Relaxed structures: Fm-3m Ag(100) on Cmcm NbB(010)

5 cells of Ag(100) on 4 of NbB(010), with [031] along [001]; the film is strained by +2.0% and −2.0% in the plane and +0.1% along its normal. The learned potential PET-MAD placed the film on the substrate, for up to three pairs of terminations. DFT then relaxed up to 6 Å on each side of the interface, with the rest of the substrate held and the rest of the film rigid, and the same atoms of each slab alone.

The interface (Ag30B24Nb24), relaxed in r2SCAN+rVV10:
78
Lattice="6.3284 0 0 0 6.5845 0 0 0 38.4" pbc="T T F"
Nb 0.788 3.291 7.326
Nb 3.952 3.291 7.326
Nb 0.788 6.583 7.326
Nb 3.952 6.583 7.326
B 2.37 1.641 8.062
B 5.535 1.641 8.062
B 2.37 4.934 8.062
B 5.535 4.934 8.062
B 0.789 1.645 9.047
B 3.953 1.645 9.047
B 0.789 4.937 9.047
B 3.953 4.937 9.047
Nb 2.374 3.29 9.807
Nb 5.538 3.29 9.807
Nb 2.374 6.582 9.807
Nb 5.538 6.582 9.807
Nb 0.791 1.647 11.624
Nb 3.955 1.647 11.624
Nb 0.791 4.939 11.624
Nb 3.955 4.939 11.624
B 2.373 0 12.378
B 5.537 0 12.378
B 2.373 3.292 12.378
B 5.537 3.292 12.378
B 0.791 0 13.404
B 3.955 0 13.404
B 0.791 3.292 13.404
B 3.955 3.292 13.404
Nb 2.373 1.646 14.146
Nb 5.538 1.646 14.146
Nb 2.372 4.938 14.145
Nb 5.538 4.938 14.145
Nb 0.801 3.299 16.01
Nb 3.962 3.295 15.991
Nb 0.782 6.578 16.009
Nb 3.948 6.582 15.991
B 5.537 1.631 16.768
B 2.374 1.661 16.771
B 5.542 4.922 16.803
B 2.37 4.955 16.802
B 0.791 1.646 17.704
B 3.955 1.646 17.697
B 0.792 4.939 17.74
B 3.957 4.938 17.702
Nb 2.364 0.064 18.555
Nb 5.549 3.224 18.555
Nb 2.461 3.315 18.556
Nb 5.45 6.566 18.551
Ag 0.775 4.921 20.6
Ag 5.841 1.08 21.034
Ag 2.014 2.139 21.008
Ag 4.441 3.607 21.026
Ag 3.435 6.179 21.022
Ag 1.415 0.237 22.987
Ag 3.927 1.609 23.032
Ag 0.128 2.983 22.991
Ag 2.599 4.251 22.988
Ag 5.27 5.548 22.992
Ag 5.841 0.96 25.015
Ag 2.024 2.258 25.019
Ag 4.551 3.593 25.017
Ag 3.317 6.208 25.017
Ag 0.771 4.902 25.065
Ag 1.402 0.292 27.06
Ag 3.934 1.609 27.06
Ag 0.137 2.926 27.06
Ag 2.668 4.243 27.06
Ag 5.199 5.559 27.06
Ag 5.827 0.947 29.11
Ag 2.03 2.264 29.11
Ag 4.561 3.581 29.11
Ag 0.764 4.897 29.11
Ag 3.296 6.214 29.11
Ag 1.396 0.29 31.118
Ag 3.927 1.607 31.118
Ag 0.13 2.924 31.118
Ag 2.662 4.24 31.118
Ag 5.193 5.557 31.118

The strained slab of Fm-3m Ag(100) alone (Ag30), relaxed in r2SCAN+rVV10:
30
Lattice="6.3284 0 0 0 6.5845 0 0 0 24" pbc="T T F"
Ag 5.829 0.95 6.921
Ag 2.032 2.267 6.921
Ag 4.563 3.584 6.921
Ag 0.766 4.9 6.921
Ag 3.297 6.217 6.921
Ag 1.4 0.29 8.93
Ag 3.932 1.607 8.93
Ag 0.135 2.924 8.93
Ag 2.666 4.241 8.93
Ag 5.197 5.558 8.93
Ag 5.832 0.949 10.979
Ag 2.035 2.265 10.979
Ag 4.567 3.582 10.979
Ag 0.769 4.899 10.979
Ag 3.301 6.216 10.979
Ag 1.404 0.291 13.021
Ag 3.936 1.608 13.021
Ag 0.139 2.925 13.021
Ag 2.67 4.241 13.021
Ag 5.201 5.558 13.021
Ag 5.829 0.946 15.071
Ag 2.032 2.262 15.071
Ag 4.563 3.579 15.071
Ag 0.766 4.896 15.071
Ag 3.298 6.213 15.071
Ag 1.398 0.288 17.079
Ag 3.929 1.605 17.079
Ag 0.132 2.922 17.079
Ag 2.663 4.239 17.079
Ag 5.195 5.556 17.079
